Relaxed structures from a DFT study of gaseous Si(NEt2)2; name: bis(diethylamido)silicon

They can include metastable forms and fragments. An ion may have rearranged or come apart. Learned potentials proposed many of the starting structures.

The neutral form of Si(NEt2)2 (8 C, 20 H, 2 N and 1 Si atoms, singlet), relaxed in ωB97X-D3(BJ):
31
pbc="F F F"
Si 0.488 0.095 -1.517
C 0.275 2.978 1.22
C 0.314 1.465 1.006
N 1.045 1.05 -0.188
C 2.389 1.607 -0.339
C 3.375 1.108 0.714
H 1.261 3.395 1.475
H -0.407 3.217 2.051
H -0.091 3.49 0.316
H -0.718 1.106 0.901
H 0.726 0.981 1.913
H 2.356 2.711 -0.329
H 2.752 1.321 -1.342
H 3.075 1.413 1.73
H 3.436 0.009 0.695
H 4.382 1.516 0.529
C -2.306 -1.174 1.078
C -0.934 -1.439 0.459
N -0.771 -0.912 -0.892
C -1.643 -1.51 -1.907
C -1.535 -3.028 -2.03
H -3.107 -1.684 0.521
H -2.539 -0.098 1.087
H -2.338 -1.543 2.116
H -0.748 -2.528 0.454
H -0.144 -1.012 1.09
H -2.695 -1.222 -1.724
H -1.373 -1.052 -2.874
H -1.912 -3.55 -1.137
H -0.487 -3.329 -2.187
H -2.127 -3.38 -2.889

The cation of Si(NEt2)2 (8 C, 20 H, 2 N and 1 Si atoms, charge +1, doublet), relaxed in ωB97X-D3(BJ):
31
pbc="F F F"
Si -0.87 -0.422 -0.093
C -0.947 -3.045 1.137
C 0.403 -2.761 0.5
N 0.465 -1.417 -0.101
C 1.688 -1.112 -0.877
C 2.945 -1.072 -0.017
H -0.94 -4.035 1.617
H -1.759 -3.048 0.392
H -1.185 -2.31 1.926
H 0.626 -3.502 -0.285
H 1.197 -2.834 1.258
H 1.785 -1.877 -1.665
H 1.537 -0.149 -1.385
H 3.801 -0.764 -0.636
H 2.847 -0.356 0.813
H 3.186 -2.058 0.406
C 0.155 2.911 1.373
C 0.508 1.95 0.245
N -0.657 1.219 -0.298
C -1.724 2.039 -0.896
C -2.807 1.182 -1.53
H -0.492 3.733 1.033
H -0.351 2.384 2.197
H 1.076 3.362 1.77
H 1.236 1.209 0.601
H 0.979 2.487 -0.596
H -2.158 2.699 -0.13
H -1.25 2.682 -1.656
H -3.556 1.815 -2.027
H -3.347 0.582 -0.776
H -2.391 0.506 -2.298
